Relaxed structures from a DFT study of Bi on W's site at the top of the slip by 1/2[11-1] on (112) in W (Im-3m)

They can include metastable forms and reference structures, such as a clean host or a free molecule. Learned potentials proposed many of the starting structures, and made any amorphous part.

A guest at one site (BiW101), relaxed in r2SCAN with the slip held:
102
Lattice="0 -8.9631 0 8.2331 4.4815 0 0.6495 -2.2408 22.1807" pbc="T T T"
W 0.915 -6.723 0.543
W 3.659 -6.722 0.544
W 0.915 -2.24 0.543
W 3.659 -2.242 0.544
W 6.403 -2.242 0.543
W 6.404 2.242 0.543
W 1.827 -4.482 1.834
W 4.576 -4.482 1.837
W 7.318 -4.482 1.835
W 1.831 0 1.838
W 4.574 0.001 1.833
W 7.318 0 1.835
W 2.746 -6.724 3.127
W 2.745 -2.239 3.126
W 5.489 -2.239 3.127
W 8.232 -2.242 3.125
W 5.489 2.239 3.127
W 8.232 2.242 3.125
W 0.916 -8.963 4.418
W 0.914 -4.482 4.416
W 3.655 -4.482 4.414
W 6.406 -4.482 4.428
W 3.661 0.001 4.417
W 6.402 0 4.417
W 1.828 -6.721 5.709
W 4.577 -6.721 5.714
W 1.828 -2.242 5.709
W 4.576 -2.242 5.713
W 7.317 -2.247 5.701
W 7.318 2.247 5.701
W 2.746 -4.482 6.98
W 5.456 -4.48 6.98
W 8.215 -4.481 7.006
W 2.765 -0.001 6.968
W 5.516 -0.001 6.99
W 8.235 0 6.978
W 0.9 -6.685 8.287
W 3.679 -6.731 8.297
W 0.897 -2.278 8.285
W 6.403 -2.25 8.294
W 3.675 -2.232 8.296
W 6.402 2.251 8.293
W 1.835 -4.483 9.547
Bi 1.839 -8.964 9.638
W 4.508 -4.48 9.578
W 7.104 -4.481 9.595
W 4.788 -0.001 9.584
W 7.37 0.001 9.601
W 4.332 -6.685 11.111
W 1.531 -6.641 11.133
W 1.533 -2.327 11.132
W 4.333 -2.275 11.111
W 7.059 -2.219 11.108
W 7.064 2.221 11.109
W 2.481 -8.963 12.422
W 2.491 -4.482 12.403
W 5.234 -4.481 12.389
W 7.95 -4.483 12.422
W 5.211 0.001 12.372
W 7.973 0 12.415
W 0.648 -6.717 13.701
W 3.399 -6.717 13.698
W 6.133 -6.728 13.698
W 0.648 -2.246 13.702
W 3.4 -2.247 13.698
W 6.134 -2.235 13.699
W 1.565 -8.963 14.973
W 1.566 -4.481 14.977
W 4.312 -4.482 14.976
W 7.054 -4.481 14.972
W 4.306 -0.001 14.967
W 7.049 0 14.971
W 2.479 -6.723 16.267
W 5.224 -6.722 16.267
W 2.479 -2.241 16.267
W 5.224 -2.24 16.267
W 7.968 -2.241 16.269
W 7.967 2.241 16.269
W 0.648 -8.963 17.559
W 3.394 -8.963 17.556
W 0.648 -4.481 17.559
W 3.395 -4.481 17.558
W 6.14 -4.482 17.559
W 6.138 -0.001 17.557
W 4.309 -6.723 18.85
W 1.564 -2.24 18.85
W 4.309 -2.24 18.85
W 1.564 -6.722 18.851
W 7.053 -6.723 18.852
W 7.053 -2.241 18.852
W 2.48 -8.963 20.141
W 2.479 -4.481 20.141
W 5.223 -4.483 20.14
W 7.968 -4.482 20.141
W 5.224 0.001 20.141
W 7.967 0 20.14
W 0.65 -6.722 21.433
W 3.394 -6.722 21.433
W 6.137 -6.723 21.432
W 0.65 -2.24 21.434
W 3.394 -2.241 21.433
W 6.138 -2.241 21.433

A guest at one site (BiW101), relaxed in r2SCAN with the slip held:
102
Lattice="0 -8.9631 0 8.2331 4.4815 0 0.6495 -2.2408 22.1807" pbc="T T T"
W 0.917 -6.723 0.543
W 3.66 -6.722 0.538
W 0.913 -2.24 0.541
W 3.66 -2.241 0.542
W 6.401 -2.241 0.541
W 6.404 2.241 0.542
W 1.831 -4.482 1.832
W 4.572 -4.484 1.831
W 7.319 -4.481 1.83
W 1.831 0 1.833
W 4.572 0.002 1.832
W 7.319 -0.001 1.83
W 2.742 -6.722 3.127
W 2.744 -2.241 3.121
W 5.495 -2.241 3.131
W 8.229 -2.24 3.118
W 5.49 2.241 3.124
W 8.233 2.24 3.123
W 0.916 -8.97 4.413
W 0.915 -4.476 4.413
W 3.664 -4.476 4.41
W 6.398 -4.478 4.408
W 3.665 -0.005 4.41
W 6.398 -0.003 4.407
W 1.843 -6.723 5.672
W 4.581 -6.722 5.705
W 1.839 -2.24 5.702
W 4.553 -2.24 5.706
W 7.316 -2.242 5.714
W 7.312 2.241 5.7
W 2.757 -4.485 6.996
W 5.491 -4.477 6.982
W 8.216 -4.53 6.967
W 2.758 0.003 6.995
W 5.493 -0.004 6.982
W 8.217 0.049 6.967
W 3.77 -6.722 8.289
W 0.923 -2.239 8.294
W 3.664 -2.243 8.285
W 6.294 -2.24 8.297
W 6.409 2.241 8.297
Bi 0.894 -6.723 8.408
W 4.567 -4.478 9.607
W 7.276 -4.499 9.587
W 1.87 -4.379 9.638
W 1.879 -0.104 9.637
W 4.572 -0.005 9.606
W 7.28 0.02 9.587
W 4.315 -6.724 11.126
W 1.553 -2.242 11.144
W 4.287 -2.24 11.093
W 6.999 -2.237 11.132
W 7.072 2.239 11.098
W 1.626 -6.721 11.15
W 2.479 -8.959 12.407
W 2.481 -4.487 12.407
W 5.225 -4.488 12.396
W 7.966 -4.476 12.396
W 5.224 0.006 12.397
W 7.965 -0.004 12.398
W 0.651 -6.722 13.685
W 3.4 -6.723 13.699
W 6.142 -6.722 13.695
W 0.647 -2.241 13.707
W 3.392 -2.241 13.695
W 6.132 -2.241 13.685
W 1.564 -8.96 14.977
W 1.564 -4.484 14.978
W 4.31 -4.481 14.976
W 7.053 -4.48 14.972
W 4.309 0 14.975
W 7.052 -0.003 14.974
W 2.478 -6.721 16.263
W 5.226 -6.722 16.265
W 2.48 -2.24 16.264
W 5.224 -2.242 16.264
W 7.965 -2.241 16.262
W 7.968 2.241 16.266
W 0.649 -8.963 17.557
W 3.395 -8.963 17.557
W 0.648 -4.481 17.557
W 3.394 -4.482 17.558
W 6.138 -4.482 17.557
W 6.138 0.001 17.557
W 1.565 -6.722 18.846
W 4.308 -6.722 18.848
W 7.052 -6.723 18.848
W 1.565 -2.241 18.846
W 4.309 -2.241 18.847
W 7.053 -2.24 18.848
W 2.478 -8.963 20.138
W 2.479 -4.481 20.14
W 5.223 -4.482 20.139
W 7.969 -4.481 20.14
W 5.223 0 20.14
W 7.968 0 20.139
W 0.649 -6.723 21.431
W 3.394 -6.721 21.429
W 6.139 -6.721 21.429
W 0.65 -2.24 21.43
W 3.394 -2.242 21.428
W 6.138 -2.241 21.429

A guest at one site (BiW101), relaxed in r2SCAN with the slip held:
102
Lattice="0 -8.9631 0 8.2331 4.4815 0 0.6495 -2.2408 22.1807" pbc="T T T"
W 0.915 -6.723 0.537
W 3.661 -6.721 0.539
W 0.915 -2.24 0.537
W 3.661 -2.241 0.538
W 6.401 -2.239 0.537
W 6.402 2.238 0.538
W 1.829 -4.481 1.83
W 4.575 -4.482 1.829
W 7.323 -4.481 1.837
W 1.825 0 1.818
W 4.573 0 1.831
W 7.319 0 1.833
W 2.744 -6.715 3.116
W 2.744 -2.249 3.115
W 5.497 -2.248 3.118
W 8.225 -2.244 3.112
W 5.497 2.248 3.118
W 8.225 2.245 3.112
W 3.68 0 4.345
W 0.904 -8.964 4.419
W 0.908 -4.481 4.414
W 3.669 -4.482 4.413
W 6.382 -4.481 4.421
W 6.412 0 4.415
W 1.809 -6.655 5.676
W 4.589 -6.721 5.721
W 1.812 -2.307 5.676
W 4.588 -2.243 5.719
W 7.323 -2.24 5.71
W 7.322 2.24 5.71
W 2.747 -4.481 7.006
W 5.49 -4.481 7.001
W 8.148 -4.482 6.991
Bi 2.746 0 7.022
W 5.57 0 7.007
W 8.231 -0.001 7.003
W 0.899 -6.711 8.302
W 0.894 -2.254 8.304
W 6.399 -2.237 8.316
W 6.4 2.237 8.317
W 3.681 -6.651 8.356
W 3.682 -2.311 8.358
W 1.805 -4.483 9.612
W 4.599 -4.482 9.605
W 7.32 -4.478 9.603
W 4.588 -0.002 9.626
W 7.341 -0.001 9.607
W 1.791 -8.962 9.662
W 1.568 -6.716 11.117
W 4.308 -6.72 11.121
W 1.575 -2.248 11.116
W 4.307 -2.245 11.123
W 7.048 -2.244 11.113
W 7.047 2.248 11.11
W 2.478 -8.964 12.402
W 2.476 -4.482 12.401
W 5.22 -4.482 12.402
W 7.969 -4.482 12.39
W 5.225 0.002 12.381
W 7.972 0 12.394
W 0.647 -6.723 13.693
W 3.395 -6.724 13.696
W 6.14 -6.723 13.694
W 0.647 -2.241 13.692
W 3.397 -2.238 13.696
W 6.139 -2.241 13.693
W 1.562 -8.963 14.973
W 1.566 -4.481 14.972
W 4.31 -4.481 14.974
W 7.053 -4.482 14.971
W 4.31 0 14.974
W 7.051 0.001 14.969
W 2.478 -6.722 16.263
W 5.224 -6.722 16.261
W 2.477 -2.241 16.263
W 5.225 -2.24 16.263
W 7.968 -2.24 16.263
W 7.969 2.24 16.263
W 0.649 -8.963 17.554
W 3.393 -8.962 17.553
W 0.649 -4.482 17.552
W 3.394 -4.482 17.554
W 6.139 -4.483 17.554
W 6.139 0 17.554
W 1.565 -6.723 18.845
W 4.309 -6.723 18.845
W 7.053 -6.723 18.844
W 1.565 -2.24 18.845
W 4.308 -2.24 18.843
W 7.052 -2.241 18.846
W 2.479 -8.964 20.137
W 2.479 -4.481 20.136
W 5.223 -4.483 20.134
W 7.968 -4.483 20.137
W 5.222 0.001 20.135
W 7.969 0.001 20.136
W 0.65 -6.722 21.428
W 3.393 -6.722 21.428
W 6.139 -6.722 21.43
W 0.646 -2.241 21.428
W 3.396 -2.241 21.43
W 6.14 -2.241 21.424

A guest at one site (BiW101), relaxed in r2SCAN with the slip held:
102
Lattice="0 -8.9631 0 8.2331 4.4815 0 0.6495 -2.2408 22.1807" pbc="T T T"
W 3.74 -6.723 0.549
W 0.914 -2.241 0.547
W 3.668 -2.241 0.542
W 6.323 -2.24 0.546
Bi 0.915 -6.722 0.551
W 6.395 2.241 0.553
W 7.303 -4.484 1.85
W 4.567 -4.481 1.855
W 1.851 -4.412 1.882
W 1.851 -0.07 1.882
W 4.567 0 1.856
W 7.303 0.003 1.85
W 2.752 -2.24 3.15
W 5.511 2.241 3.144
W 2.754 -6.722 3.153
W 5.479 -2.241 3.15
W 8.212 -2.24 3.219
W 8.224 2.24 3.152
W 0.915 -8.972 4.448
W 0.916 -4.473 4.448
W 3.666 -4.486 4.449
W 6.396 -4.489 4.446
W 3.666 0.004 4.449
W 6.396 0.007 4.446
W 1.835 -6.723 5.746
W 4.569 -6.722 5.727
W 1.831 -2.241 5.732
W 4.574 -2.24 5.731
W 7.317 -2.24 5.735
W 7.318 2.241 5.735
W 2.745 -4.482 7.014
W 5.489 -4.479 7.013
W 8.232 -4.481 7.012
W 2.744 0 7.015
W 5.49 -0.002 7.014
W 8.232 0 7.012
W 0.913 -6.722 8.306
W 3.664 -6.722 8.309
W 0.914 -2.241 8.309
W 3.658 -2.241 8.311
W 6.402 -2.24 8.316
W 6.403 2.24 8.306
W 1.83 -8.962 9.593
W 1.829 -4.481 9.595
W 4.572 -4.483 9.595
W 7.318 -4.483 9.598
W 4.576 -0.001 9.597
W 7.318 0.002 9.597
W 1.562 -6.721 11.098
W 4.305 -6.721 11.098
W 1.568 -2.241 11.097
W 4.311 -2.243 11.097
W 7.051 -2.24 11.1
W 7.055 2.239 11.097
W 2.479 -8.963 12.38
W 2.478 -4.481 12.385
W 5.224 -4.482 12.384
W 7.969 -4.482 12.385
W 5.221 0 12.386
W 7.969 0.001 12.386
W 0.649 -6.723 13.681
W 3.394 -6.721 13.679
W 6.138 -6.721 13.679
W 0.649 -2.24 13.68
W 3.394 -2.243 13.679
W 6.139 -2.241 13.68
W 1.568 -8.963 14.959
W 1.562 -4.482 14.958
W 4.31 -4.481 14.961
W 7.051 -4.481 14.959
W 4.31 0 14.953
W 7.052 0 14.958
W 5.222 -6.724 16.25
W 2.48 -2.241 16.25
W 7.968 -2.242 16.248
W 7.968 2.242 16.248
W 2.48 -6.722 16.251
W 5.222 -2.239 16.25
W 0.644 -8.963 17.531
W 3.395 -8.963 17.54
W 0.648 -4.481 17.545
W 3.394 -4.482 17.541
W 6.142 -4.482 17.549
W 6.14 0 17.545
W 1.564 -6.713 18.828
W 4.316 -6.716 18.829
W 7.046 -6.718 18.826
W 1.563 -2.25 18.829
W 4.316 -2.247 18.829
W 7.046 -2.245 18.826
W 2.499 -8.963 20.058
W 2.49 -4.482 20.124
W 5.201 -4.482 20.133
W 7.957 -4.481 20.122
W 5.233 0 20.125
W 7.961 0 20.128
W 0.629 -6.655 21.394
W 3.408 -6.721 21.426
W 6.144 -6.723 21.421
W 0.629 -2.308 21.393
W 3.408 -2.243 21.426
W 6.144 -2.24 21.42

A guest at one site (BiW101), relaxed in r2SCAN with the slip held:
102
Lattice="0 -8.9631 0 8.2331 4.4815 0 0.6495 -2.2408 22.1807" pbc="T T T"
W 0.936 -6.791 0.589
W 3.653 -6.722 0.562
W 0.936 -2.173 0.589
W 3.653 -2.241 0.562
W 6.388 -2.242 0.556
W 6.389 2.243 0.556
W 4.598 -4.481 1.849
W 1.84 -4.482 1.859
W 7.308 -4.482 1.858
W 1.836 0 1.855
W 4.564 0 1.857
W 7.298 0 1.924
W 2.751 -6.718 3.156
W 2.752 -2.245 3.156
W 5.481 -2.249 3.153
W 8.233 -2.25 3.155
W 5.481 2.248 3.153
W 8.234 2.251 3.154
W 0.917 -8.963 4.438
W 3.654 -4.481 4.432
W 6.403 -4.482 4.441
W 3.658 0 4.437
W 6.403 0 4.441
W 0.92 -4.481 4.452
W 1.83 -6.722 5.734
W 4.575 -6.724 5.733
W 1.83 -2.242 5.734
W 4.575 -2.239 5.733
W 7.317 -2.241 5.732
W 7.317 2.242 5.732
W 2.747 -4.482 7.009
W 5.488 -4.482 7.007
W 8.235 -4.482 7.01
W 2.745 0 7.01
W 5.488 0.001 7.015
W 8.229 0 7.009
W 0.915 -6.722 8.305
W 3.659 -6.721 8.31
W 0.916 -2.242 8.307
W 3.659 -2.243 8.308
W 6.403 -2.242 8.309
W 6.404 2.243 8.31
W 1.831 -8.964 9.591
W 1.827 -4.482 9.592
W 4.571 -4.48 9.593
W 7.319 -4.481 9.592
W 4.576 -0.001 9.591
W 7.32 0.001 9.595
W 1.563 -6.723 11.093
W 4.307 -6.721 11.097
W 1.564 -2.241 11.097
W 4.311 -2.242 11.095
W 7.056 -2.24 11.096
W 7.051 2.242 11.097
W 2.479 -8.966 12.379
W 2.479 -4.48 12.379
W 5.224 -4.48 12.38
W 7.967 -4.48 12.382
W 5.224 -0.001 12.378
W 7.968 0 12.383
W 0.654 -6.722 13.679
W 3.395 -6.723 13.673
W 6.137 -6.723 13.678
W 0.648 -2.241 13.678
W 3.394 -2.241 13.681
W 6.135 -2.24 13.679
W 1.565 -8.964 14.956
W 1.565 -4.481 14.956
W 4.307 -4.484 14.956
W 7.053 -4.481 14.954
W 4.308 0.002 14.955
W 7.053 -0.001 14.954
W 2.479 -6.722 16.247
W 2.48 -2.241 16.248
W 7.963 -2.241 16.237
W 5.225 -6.722 16.251
W 5.228 -2.241 16.256
W 7.966 2.241 16.25
W 0.648 -8.973 17.534
W 3.402 -8.97 17.535
W 0.65 -4.473 17.534
W 3.401 -4.474 17.535
W 6.131 -4.477 17.533
W 6.131 -0.004 17.532
W 1.585 -6.722 18.765
W 4.319 -6.723 18.832
W 7.046 -6.723 18.834
W 1.574 -2.24 18.83
W 4.285 -2.241 18.839
W 7.043 -2.24 18.829
W 2.494 -8.966 20.132
W 2.494 -4.48 20.132
W 5.229 -4.481 20.126
W 7.947 -4.549 20.099
W 5.229 0 20.126
W 7.947 0.069 20.1
Bi 0.649 -6.722 21.434
W 3.474 -6.723 21.435
W 6.13 -6.722 21.44
W 0.649 -2.241 21.434
W 3.402 -2.241 21.429
W 6.058 -2.24 21.434
